Relaxed structures from a DFT study of interstitial C near the interface of SiO2 on 4H-SiC(1-100)

They can include metastable forms and reference structures, such as a clean host or a free molecule. Learned potentials proposed many of the starting structures, and made any amorphous part.

A periodic cell (C81H4O69Si112, net moment 2 μB), relaxed in r2SCAN:
266
Lattice="12.3112 0 0 0 10.0772 0 -0.1149 0.7693 25.09" pbc="T T T"
Si 7.638 5.168 0.186
Si 4.548 5.268 0.159
C 7.776 7.07 0.211
C 1.507 7.172 0.241
C 4.617 7.181 0.163
H 3.055 10.013 0.166
Si 10.768 5.134 0.338
Si 1.498 5.282 0.301
C 10.759 7.026 0.377
C 6.093 4.565 1.043
Si 0.004 2.639 1.147
Si 6.116 2.68 1.126
Si 3.048 2.77 1.097
C 9.171 4.53 1.114
Si 3.073 7.749 1.13
Si 6.178 7.763 1.054
Si 9.203 2.686 1.214
C 0.009 4.523 1.159
C 3.056 4.662 1.166
Si 9.232 7.749 1.2
Si 12.3 7.748 1.183
C 3.063 9.617 1.191
C 6.185 9.645 1.152
C 9.211 9.643 1.172
C 12.253 9.627 1.186
Si 1.52 0.181 2.031
Si 4.612 0.191 2.013
C 1.552 2.073 2.013
C 4.57 2.088 1.989
Si 7.683 0.176 2.081
Si 10.743 0.173 2.087
C 7.652 2.072 2.057
C 10.762 2.067 2.058
C 6.17 7.1 2.846
Si -0.003 5.184 2.934
Si 3.072 5.232 2.929
Si 6.131 5.2 2.864
Si 9.203 5.195 2.903
C -0.001 7.085 2.937
C 3.078 7.12 2.909
C 9.229 7.091 2.944
Si 1.541 2.687 3.799
Si 4.593 2.691 3.785
Si 7.672 2.687 3.817
Si 10.765 2.684 3.82
C 1.542 4.576 3.817
C 4.609 4.581 3.792
C 7.666 4.574 3.786
C 10.751 4.571 3.797
Si 1.542 7.729 3.811
Si 4.626 7.734 3.773
Si 7.684 7.717 3.803
Si 10.771 7.713 3.826
C 1.526 9.617 3.81
C 4.618 9.623 3.795
C 7.688 9.605 3.837
C 10.758 9.602 3.842
Si -0.006 0.164 4.708
Si 3.072 0.164 4.691
Si 6.146 0.167 4.701
Si 9.224 0.16 4.722
C -0.002 2.059 4.689
C 3.07 2.061 4.69
C 6.133 2.06 4.682
C 9.222 2.056 4.701
Si 1.542 5.203 5.588
Si 4.616 5.204 5.569
Si 7.682 5.201 5.569
Si 10.765 5.199 5.575
C 1.548 7.097 5.587
C 4.622 7.101 5.557
C 7.687 7.093 5.575
C 10.773 7.091 5.594
Si -0.004 2.679 6.461
Si 3.071 2.682 6.465
Si 6.148 2.678 6.453
Si 9.232 2.676 6.475
C -0.002 4.566 6.451
C 3.083 4.573 6.482
C 6.145 4.565 6.452
C 9.228 4.565 6.455
Si 0.006 7.717 6.472
Si 3.089 7.718 6.472
Si 6.153 7.719 6.459
Si 9.229 7.714 6.47
C -0.003 9.605 6.482
C 3.074 9.608 6.473
C 6.152 9.607 6.475
C 9.233 9.602 6.491
C 7.688 2.048 7.345
C 1.525 2.054 7.348
C 4.615 2.055 7.332
C 10.78 2.052 7.365
Si 1.532 10.236 7.367
Si 4.614 10.236 7.357
Si 7.695 10.233 7.367
Si 10.773 10.236 7.378
Si 0.004 5.192 8.222
Si 6.15 5.192 8.224
Si 9.24 5.19 8.234
C 0.012 7.086 8.239
C 6.159 7.085 8.224
C 9.232 7.087 8.241
Si 3.089 5.197 8.272
C 3.097 7.092 8.263
Si 1.519 2.669 9.12
Si 4.625 2.68 9.091
Si 7.697 2.666 9.118
C 1.525 4.56 9.129
C 7.684 4.554 9.082
C 10.796 4.557 9.109
Si 1.546 7.714 9.135
Si 4.652 7.708 9.147
Si 7.686 7.709 9.12
Si 10.779 7.712 9.114
C 1.528 9.601 9.15
C 4.622 9.593 9.131
C 7.697 9.594 9.143
Si 10.786 2.666 9.151
C 4.64 4.571 9.171
C 10.782 9.598 9.158
C 3.081 2.022 9.924
C 9.237 2.005 9.997
C 6.142 2.05 9.982
Si 3.081 10.201 10.017
Si 6.156 10.242 10.007
C 0.016 2.063 10.094
Si -0.002 10.237 10.073
Si 9.239 10.196 10.056
Si 7.691 5.189 10.846
Si 1.515 5.205 10.898
Si 10.806 5.206 10.893
C 1.552 7.097 10.916
C 7.673 7.084 10.888
C 10.786 7.095 10.871
Si 4.675 5.207 10.986
C 4.696 7.102 10.951
C 9.255 4.471 11.479
Si 3.062 2.674 11.625
Si 6.105 2.67 11.745
C 3.055 4.566 11.742
Si 9.263 2.664 11.754
Si 9.233 7.642 11.763
Si -0.011 7.727 11.764
Si 3.129 7.674 11.784
C 3.089 9.545 11.813
C 6.169 9.671 11.785
Si 0.009 2.713 11.915
C 6.238 4.545 11.876
C -0.021 4.61 11.892
Si 6.219 7.797 11.853
C -0.011 9.586 11.869
C 9.229 9.566 11.892
C 4.544 2.078 12.622
C 7.676 2.14 12.62
C 1.633 2.006 12.655
C 10.758 2.034 12.696
Si 1.565 10.177 12.699
Si 4.607 10.263 12.668
Si 7.679 10.32 12.709
Si 10.766 10.232 12.792
O 3.266 6.905 13.248
O 12.214 7.082 13.271
Si 2.949 5.314 13.449
C 9.048 6.721 13.39
O 8.484 5.484 13.53
O 6.422 7.536 13.516
Si 7.103 4.575 13.58
Si 0.034 5.483 13.581
H 10.669 2.426 13.719
O 7.584 2.998 13.82
O 2.13 2.447 13.976
H 4.63 9.8 14.074
Si 3.763 2.754 14.154
O 1.51 5.216 14.169
O 1.634 9.648 14.232
O 3.925 4.381 14.342
O 7.56 9.796 14.254
O 10.748 9.798 14.371
O 8.876 7.467 14.501
Si 7.42 8.227 14.642
O 11.322 5.098 14.777
O 6.337 4.97 14.909
O 4.259 2.114 15.53
Si 1.601 8.978 15.703
O 2.618 7.705 15.82
Si 11.024 9.442 15.932
O 0.065 8.528 16.018
O 7.193 8.131 16.231
Si 11.246 4.75 16.363
O 10.895 3.173 16.489
Si 5.973 5.161 16.458
O 4.941 6.415 16.486
O 9.724 8.827 16.658
O 11.4 0.681 16.775
O 2.121 10.105 16.765
Si 3.856 7.531 16.872
Si 4.119 2.864 16.965
O 2.855 3.873 17.014
O 0.371 4.988 17.118
O 10.058 5.567 17.085
O 4.465 9.05 17.087
O 5.387 3.828 17.172
O 7.373 5.361 17.189
Si 8.309 8.499 17.387
Si 11.595 2.089 17.467
O 0.837 2.476 17.69
Si 3.433 10.168 17.73
Si 1.455 3.972 17.797
O 4.005 1.592 17.962
Si 8.719 5.623 18.004
O 7.647 9.79 18.137
O 3.201 7.108 18.296
O 8.556 7.219 18.395
O 10.964 2.175 18.944
O 8.813 4.444 19.139
O 3.064 9.616 19.209
O 1.783 4.38 19.327
Si 3.308 8.058 19.607
Si 7.988 10.309 19.648
O 9.56 9.859 19.676
O 7.867 1.879 19.893
O 4.821 7.901 20.15
Si 8.551 3.345 20.343
O 11.706 8.227 20.363
Si 11.264 2.226 20.537
O 2.101 7.625 20.563
O 7.013 9.412 20.636
Si 1.207 4.382 20.838
Si 10.673 9.434 20.77
O 0.215 3.116 20.986
O 0.37 5.768 21.037
O 11.516 0.714 21.071
O 9.919 2.921 21.108
Si 0.598 7.373 21.092
Si 6.104 8.123 21.108
O 6.936 6.73 21.22
O 7.76 4.245 21.457
O 2.446 4.185 21.903
O 9.691 9.019 21.974
Si 7.79 5.71 22.163
O 9.242 6.465 22.345
O 0.587 7.893 22.608
O 5.476 8.287 22.578
Si 9.384 7.92 23.08
O 2.934 8.955 23.122
Si 2.756 4.515 23.461
Si 4.466 8.919 23.637
O 4.109 5.42 23.734
O 7.301 5.511 23.707
Si 1.406 8.784 23.656
O 0.783 10.303 23.682
O 4.971 10.483 23.734
O 7.658 0.891 23.849
O 10.507 0.868 23.885
O 1.471 5.423 23.887
O 8.005 8.255 23.913
H 10.71 5.498 24.014
O 10.661 8.139 24.058
Si 6.183 1.105 24.546
O 2.873 3.261 24.534
Si 11.995 1.032 24.559
Si 9.081 1.196 24.594
O 5.974 2.716 24.735
O -0.077 2.65 24.755
O 9.089 2.819 24.802

A periodic cell (C81H4O69Si112), relaxed in r2SCAN:
266
Lattice="12.3112 0 0 0 10.0772 0 -0.1149 0.7693 25.09" pbc="T T T"
Si 7.638 5.179 0.188
Si 4.547 5.283 0.157
C 7.775 7.083 0.208
C 1.51 7.192 0.241
C 4.622 7.198 0.152
H 3.063 10.036 0.166
Si 10.769 5.154 0.341
Si 1.5 5.301 0.306
C 10.758 7.045 0.37
C 6.093 4.583 1.045
Si 6.118 2.699 1.13
Si 3.05 2.79 1.105
C 9.173 4.55 1.118
Si 3.079 7.769 1.128
Si 6.18 7.78 1.054
Si 0.006 2.66 1.151
Si 9.205 2.706 1.219
C 0.01 4.545 1.164
C 3.058 4.683 1.168
Si 9.232 7.768 1.198
Si 12.3 7.77 1.179
C 3.068 9.638 1.19
C 12.256 9.648 1.185
C 6.188 9.663 1.153
C 9.214 9.663 1.172
Si 1.524 0.203 2.031
Si 4.616 0.212 2.017
C 1.554 2.095 2.017
C 4.573 2.109 1.995
Si 7.686 0.197 2.084
Si 10.745 0.195 2.089
C 7.654 2.094 2.062
C 10.765 2.089 2.063
C 6.173 7.123 2.848
Si -0.001 5.207 2.94
Si 6.134 5.223 2.869
Si 9.204 5.219 2.909
Si 3.077 5.256 2.934
C 0 7.109 2.936
C 3.085 7.144 2.909
C 9.23 7.115 2.944
Si 1.545 2.712 3.804
Si 4.598 2.716 3.792
Si 7.676 2.712 3.824
Si 10.768 2.709 3.826
C 1.546 4.601 3.822
C 4.613 4.606 3.799
C 7.668 4.6 3.794
C 10.753 4.596 3.804
Si 7.687 7.742 3.807
Si 10.772 7.738 3.829
Si 1.546 7.754 3.81
Si 4.633 7.758 3.778
C 1.531 9.642 3.809
C 4.623 9.647 3.798
C 7.692 9.63 3.84
C 10.761 9.627 3.845
Si -0.001 0.191 4.708
Si 3.078 0.191 4.693
Si 6.151 0.193 4.707
Si 9.228 0.187 4.727
C 0.002 2.086 4.693
C 3.074 2.087 4.696
C 6.138 2.087 4.691
C 9.225 2.084 4.709
Si 1.547 5.23 5.595
Si 4.624 5.231 5.58
Si 7.686 5.229 5.582
Si 10.766 5.227 5.586
C 1.553 7.125 5.584
C 4.633 7.128 5.566
C 7.693 7.122 5.582
C 10.775 7.12 5.599
Si 0.001 2.71 6.466
Si 3.078 2.71 6.472
Si 6.155 2.711 6.465
Si 9.237 2.709 6.486
C 0.002 4.597 6.458
C 3.09 4.6 6.489
C 6.15 4.598 6.469
C 9.229 4.597 6.471
Si 0.012 7.746 6.47
Si 3.095 7.746 6.47
Si 6.165 7.748 6.475
Si 9.231 7.745 6.481
C 0.005 9.634 6.48
C 3.082 9.636 6.474
C 6.16 9.636 6.482
C 9.238 9.634 6.495
C 4.622 2.084 7.343
C 1.532 2.082 7.352
C 7.692 2.085 7.361
C 10.786 2.087 7.37
Si 1.54 10.266 7.366
Si 4.62 10.266 7.361
Si 7.7 10.268 7.373
Si 10.783 10.272 7.374
Si 0 5.222 8.235
C 0.021 7.118 8.235
Si 3.096 5.224 8.28
Si 6.165 5.222 8.252
Si 9.242 5.22 8.26
C 3.103 7.121 8.257
C 6.175 7.118 8.251
C 9.236 7.121 8.257
Si 1.525 2.699 9.124
Si 4.633 2.71 9.105
Si 7.709 2.718 9.138
C 1.53 4.589 9.128
C 7.685 4.606 9.127
C 10.798 4.6 9.132
Si 1.552 7.744 9.129
Si 4.651 7.736 9.142
Si 10.793 7.746 9.108
C 1.539 9.63 9.148
C 4.631 9.623 9.136
C 10.793 9.635 9.147
Si 10.789 2.715 9.159
C 4.648 4.598 9.189
Si 7.703 7.743 9.158
C 7.707 9.631 9.15
C 3.088 2.05 9.933
C 6.152 2.088 10.002
C 9.245 2.063 10.008
Si 3.089 10.231 10.018
Si 6.165 10.279 10.009
Si 9.255 10.276 10.025
C 0.024 2.094 10.094
Si 0.008 10.272 10.065
Si 1.507 5.23 10.893
Si 7.761 5.199 10.933
Si 10.733 5.21 10.947
C 1.558 7.124 10.904
C 4.685 7.118 10.935
C 10.799 7.129 10.864
Si 4.682 5.223 11.011
C 7.712 7.132 10.984
Si 3.065 2.701 11.635
C 3.049 4.591 11.746
C 9.24 4.56 11.696
Si 9.308 7.795 11.696
Si 6.121 2.688 11.773
Si 9.27 2.765 11.772
Si 3.124 7.695 11.78
Si 0.005 7.75 11.757
Si 6.169 7.822 11.828
C 3.1 9.567 11.814
C 6.172 9.694 11.787
C 9.262 9.652 11.834
Si 0.016 2.749 11.914
C -0.023 4.64 11.88
C 6.26 4.573 11.941
C 0.001 9.612 11.859
C 4.545 2.108 12.642
C 7.695 2.127 12.647
C 1.637 2.025 12.661
C 10.771 2.078 12.694
Si 1.572 10.2 12.69
Si 4.612 10.295 12.673
Si 7.71 10.309 12.683
Si 10.788 10.294 12.763
O 3.23 6.923 13.243
O 12.244 7.099 13.262
O 9.545 7.186 13.306
Si 2.913 5.331 13.449
O 6.148 7.525 13.503
Si 0.018 5.493 13.564
H 10.692 2.465 13.719
Si 7.068 4.483 13.685
O 7.618 2.941 13.876
O 2.122 2.434 13.997
C 8.541 6.802 14.008
O 8.374 5.548 14.122
H 4.645 9.836 14.082
Si 3.747 2.772 14.177
O 1.481 5.22 14.179
O 1.641 9.65 14.22
O 7.671 9.603 14.177
O 10.748 9.833 14.342
O 3.858 4.397 14.362
Si 7.266 8.089 14.564
O 11.297 5.106 14.762
O 6.184 4.741 14.98
O 4.271 2.139 15.552
Si 1.593 8.959 15.676
O 2.595 7.676 15.809
Si 10.999 9.414 15.886
O 0.05 8.528 15.983
O 7.186 7.994 16.163
Si 11.217 4.693 16.328
O 10.873 3.109 16.435
Si 5.901 5.081 16.517
O 4.912 6.37 16.499
O 9.686 8.659 16.468
O 11.256 0.602 16.848
O 2.102 10.07 16.761
Si 3.816 7.483 16.874
Si 4.075 2.825 17.008
O 2.793 3.81 17.03
O 10.007 5.492 17.041
O 0.318 4.924 17.122
O 4.44 8.997 17.099
O 7.336 5.304 17.173
O 5.312 3.804 17.322
Si 8.306 8.42 17.306
Si 11.529 2.041 17.463
O 0.779 2.402 17.681
Si 3.402 10.114 17.739
Si 1.393 3.903 17.808
O 3.971 1.534 17.977
Si 8.688 5.56 17.984
O 7.687 9.738 18.041
O 3.149 7.057 18.289
O 8.546 7.168 18.344
O 10.913 2.201 18.943
O 8.784 4.399 19.129
O 3.024 9.556 19.213
O 1.713 4.32 19.337
Si 3.276 7.998 19.605
O 9.555 9.802 19.629
Si 7.985 10.258 19.574
O 7.856 1.829 19.843
O 4.797 7.836 20.125
Si 8.516 3.3 20.335
O 11.688 8.189 20.367
Si 11.225 2.205 20.538
O 6.991 9.359 20.538
O 2.084 7.563 20.576
Si 10.652 9.401 20.75
Si 1.165 4.351 20.861
O 11.492 0.684 21.034
O 0.167 3.091 21.02
O 9.871 2.872 21.12
O 0.334 5.74 21.064
Si 0.578 7.344 21.111
Si 6.082 8.092 21.074
O 6.913 6.702 21.216
O 7.737 4.221 21.446
O 2.418 4.17 21.913
O 9.659 9.011 21.953
Si 7.776 5.689 22.16
O 9.223 6.459 22.334
O 5.462 8.317 22.537
O 0.581 7.901 22.613
Si 9.363 7.917 23.071
O 2.932 8.972 23.114
Si 2.748 4.522 23.466
Si 4.468 8.935 23.623
O 4.103 5.429 23.73
O 7.3 5.505 23.709
Si 1.406 8.8 23.654
O 0.778 10.317 23.677
O 4.979 10.496 23.729
O 7.662 0.908 23.849
O 10.509 0.886 23.881
O 1.468 5.439 23.891
O 7.984 8.258 23.902
H 10.71 5.514 24.017
O 10.639 8.147 24.045
Si 6.186 1.122 24.548
O 2.87 3.274 24.543
Si 11.997 1.051 24.559
Si 9.084 1.216 24.595
O 5.975 2.732 24.739
O -0.076 2.669 24.758
O 9.092 2.838 24.806

A periodic cell (C81H4O69Si112, charge +1, net moment 1 μB), relaxed in r2SCAN:
266
Lattice="12.3112 0 0 0 10.0772 0 -0.1149 0.7693 25.09" pbc="T T T"
Si 7.639 5.181 0.183
Si 4.549 5.284 0.153
C 7.775 7.084 0.205
C 1.512 7.192 0.241
C 4.623 7.199 0.15
H 3.064 10.036 0.164
Si 10.771 5.155 0.335
Si 1.502 5.302 0.302
C 10.758 7.047 0.367
C 6.094 4.584 1.044
Si 6.181 7.781 1.048
Si 0.008 2.662 1.148
Si 6.119 2.7 1.127
Si 3.051 2.791 1.101
C 9.174 4.552 1.116
Si 3.08 7.77 1.123
Si 9.206 2.708 1.216
C 0.011 4.546 1.162
C 3.06 4.683 1.168
Si 9.233 7.77 1.193
Si 12.301 7.771 1.174
C 3.069 9.639 1.189
C 12.257 9.65 1.183
C 6.189 9.664 1.151
C 9.215 9.664 1.17
Si 1.525 0.204 2.026
Si 4.618 0.213 2.012
C 1.555 2.096 2.016
C 4.575 2.11 1.995
Si 7.687 0.199 2.078
Si 10.746 0.196 2.083
C 7.656 2.095 2.061
C 10.766 2.091 2.062
C 6.174 7.124 2.847
Si 0 5.209 2.934
Si 6.136 5.224 2.863
Si 9.206 5.22 2.903
Si 3.079 5.257 2.93
C 0.001 7.11 2.934
C 3.087 7.145 2.909
C 9.231 7.116 2.943
Si 1.546 2.713 3.799
Si 4.6 2.717 3.788
Si 7.677 2.713 3.82
Si 10.769 2.711 3.821
C 1.546 4.602 3.821
C 4.616 4.607 3.8
C 7.67 4.601 3.794
C 10.754 4.598 3.804
Si 7.689 7.743 3.8
Si 10.774 7.74 3.822
Si 1.547 7.755 3.803
Si 4.634 7.759 3.772
C 1.532 9.643 3.808
C 4.625 9.648 3.798
C 7.694 9.631 3.839
C 10.763 9.629 3.844
Si 0.001 0.192 4.701
Si 3.079 0.191 4.687
Si 6.152 0.194 4.701
Si 9.229 0.188 4.72
C 0.003 2.087 4.693
C 3.076 2.087 4.695
C 6.14 2.088 4.692
C 9.226 2.086 4.71
Si 1.549 5.231 5.588
Si 4.625 5.232 5.575
Si 7.687 5.231 5.574
Si 10.768 5.229 5.578
C 1.555 7.126 5.583
C 4.635 7.129 5.566
C 7.695 7.123 5.581
C 10.777 7.121 5.598
Si 0.004 2.709 6.461
Si 3.079 2.709 6.465
Si 6.155 2.709 6.46
Si 9.238 2.71 6.48
C 0.002 4.597 6.459
C 3.092 4.6 6.488
C 6.155 4.597 6.473
C 9.23 4.599 6.473
Si 0.015 7.748 6.462
Si 3.096 7.747 6.464
Si 6.166 7.749 6.467
Si 9.233 7.747 6.471
C 0.006 9.636 6.479
C 3.083 9.636 6.474
C 6.161 9.637 6.482
C 9.24 9.636 6.495
C 4.623 2.083 7.342
C 1.533 2.083 7.353
C 7.695 2.086 7.364
C 10.787 2.088 7.373
Si 1.542 10.267 7.361
Si 4.621 10.265 7.356
Si 7.701 10.268 7.366
Si 10.786 10.273 7.366
Si 0.011 5.226 8.223
Si 6.16 5.225 8.245
Si 9.244 5.227 8.249
C 0.024 7.12 8.234
Si 3.097 5.225 8.271
C 3.105 7.12 8.257
C 6.177 7.118 8.252
C 9.239 7.123 8.257
Si 1.529 2.699 9.119
Si 4.629 2.706 9.097
Si 7.704 2.71 9.133
C 1.532 4.59 9.13
C 7.692 4.602 9.135
C 10.798 4.597 9.127
Si 1.557 7.746 9.126
Si 4.65 7.736 9.137
Si 7.704 7.747 9.145
Si 10.799 7.754 9.095
C 1.54 9.631 9.149
C 4.631 9.621 9.137
C 10.796 9.641 9.148
Si 10.799 2.708 9.154
C 4.649 4.595 9.187
C 7.709 9.632 9.152
C 3.089 2.049 9.935
C 6.15 2.081 9.998
C 9.247 2.07 10.014
Si 3.09 10.23 10.018
Si 6.163 10.272 10.008
Si 9.257 10.271 10.021
C 0.025 2.096 10.097
Si 0.013 10.271 10.064
Si 1.52 5.233 10.892
Si 7.705 5.224 10.915
Si 10.807 5.239 10.906
C 1.562 7.124 10.906
C 4.686 7.115 10.934
C 10.809 7.138 10.861
Si 4.664 5.223 10.997
C 7.712 7.133 10.985
Si 3.066 2.697 11.636
C 9.261 4.516 11.567
C 3.05 4.588 11.749
Si 9.311 7.809 11.677
Si 6.109 2.666 11.761
Si 9.271 2.689 11.79
Si 3.126 7.696 11.783
Si 0.019 7.757 11.763
Si 6.162 7.821 11.832
C 3.1 9.567 11.818
C 6.17 9.687 11.793
C 9.264 9.659 11.833
Si 0.024 2.746 11.912
C -0.014 4.642 11.888
C 6.239 4.559 11.939
C 0.005 9.615 11.863
C 4.545 2.101 12.646
C 1.639 2.028 12.666
C 7.679 2.117 12.661
C 10.78 2.074 12.708
Si 1.576 10.201 12.701
Si 4.608 10.287 12.681
Si 7.703 10.284 12.698
Si 10.798 10.283 12.775
O 3.24 6.923 13.244
O 12.243 7.097 13.264
O 9.523 7.202 13.291
Si 2.928 5.333 13.454
O 6.16 7.499 13.502
Si 0.035 5.496 13.578
H 10.713 2.452 13.738
Si 6.946 4.466 13.696
O 8.339 5.487 13.841
O 7.562 2.95 13.877
C 8.521 6.743 13.944
O 2.123 2.448 13.996
H 4.649 9.829 14.089
Si 3.748 2.768 14.184
O 1.497 5.219 14.187
O 7.692 9.545 14.175
O 1.644 9.659 14.229
O 3.896 4.396 14.346
O 10.748 9.827 14.345
Si 7.269 8.04 14.587
O 11.29 5.091 14.746
O 6.219 4.837 15.037
O 4.269 2.143 15.559
Si 1.592 8.965 15.689
O 2.599 7.686 15.808
Si 11.002 9.41 15.894
O 0.05 8.521 15.976
O 7.206 7.953 16.179
Si 11.2 4.684 16.324
O 10.864 3.1 16.428
O 4.897 6.391 16.541
O 9.689 8.651 16.462
Si 5.887 5.111 16.588
O 11.26 0.601 16.845
O 2.086 10.074 16.777
Si 3.799 7.505 16.901
Si 4.052 2.834 17.016
O 2.776 3.826 17.009
O 9.968 5.481 16.998
O 0.298 4.93 17.115
O 4.425 9.017 17.119
O 5.292 3.807 17.33
O 7.307 5.313 17.266
Si 8.325 8.412 17.325
Si 11.526 2.039 17.468
O 0.775 2.411 17.67
Si 1.381 3.914 17.804
Si 3.381 10.126 17.765
O 3.94 1.552 17.989
Si 8.699 5.558 18.014
O 7.692 9.731 18.038
O 3.114 7.081 18.303
O 8.584 7.169 18.364
O 10.914 2.198 18.946
O 8.832 4.393 19.144
O 3.01 9.57 19.238
O 1.708 4.329 19.329
Si 3.264 8.011 19.628
O 9.559 9.797 19.623
Si 7.99 10.256 19.576
O 7.865 1.827 19.841
O 4.793 7.841 20.121
Si 8.531 3.293 20.346
O 11.684 8.178 20.369
Si 11.233 2.196 20.543
O 6.992 9.356 20.532
O 2.082 7.564 20.601
Si 10.654 9.395 20.749
Si 1.168 4.35 20.86
O 11.503 0.673 21.029
O 0.177 3.083 21.014
O 9.88 2.855 21.135
O 0.332 5.734 21.068
Si 0.571 7.338 21.122
Si 6.081 8.09 21.071
O 6.91 6.699 21.211
O 7.744 4.22 21.443
O 2.423 4.171 21.908
O 9.656 9.016 21.952
Si 7.776 5.689 22.157
O 9.221 6.462 22.332
O 5.463 8.317 22.534
O 0.569 7.899 22.623
Si 9.359 7.92 23.068
O 2.931 8.968 23.111
Si 2.751 4.521 23.461
Si 4.468 8.935 23.618
O 4.106 5.429 23.73
O 7.299 5.504 23.707
Si 1.405 8.8 23.652
O 0.782 10.319 23.676
O 4.978 10.496 23.729
O 7.662 0.91 23.846
O 10.51 0.888 23.878
O 1.472 5.437 23.89
O 7.98 8.261 23.901
H 10.711 5.513 24.013
O 10.633 8.152 24.045
Si 6.186 1.123 24.543
O 2.873 3.274 24.541
Si 11.998 1.053 24.554
Si 9.085 1.218 24.589
O 5.976 2.733 24.738
O -0.074 2.671 24.757
O 9.093 2.84 24.805
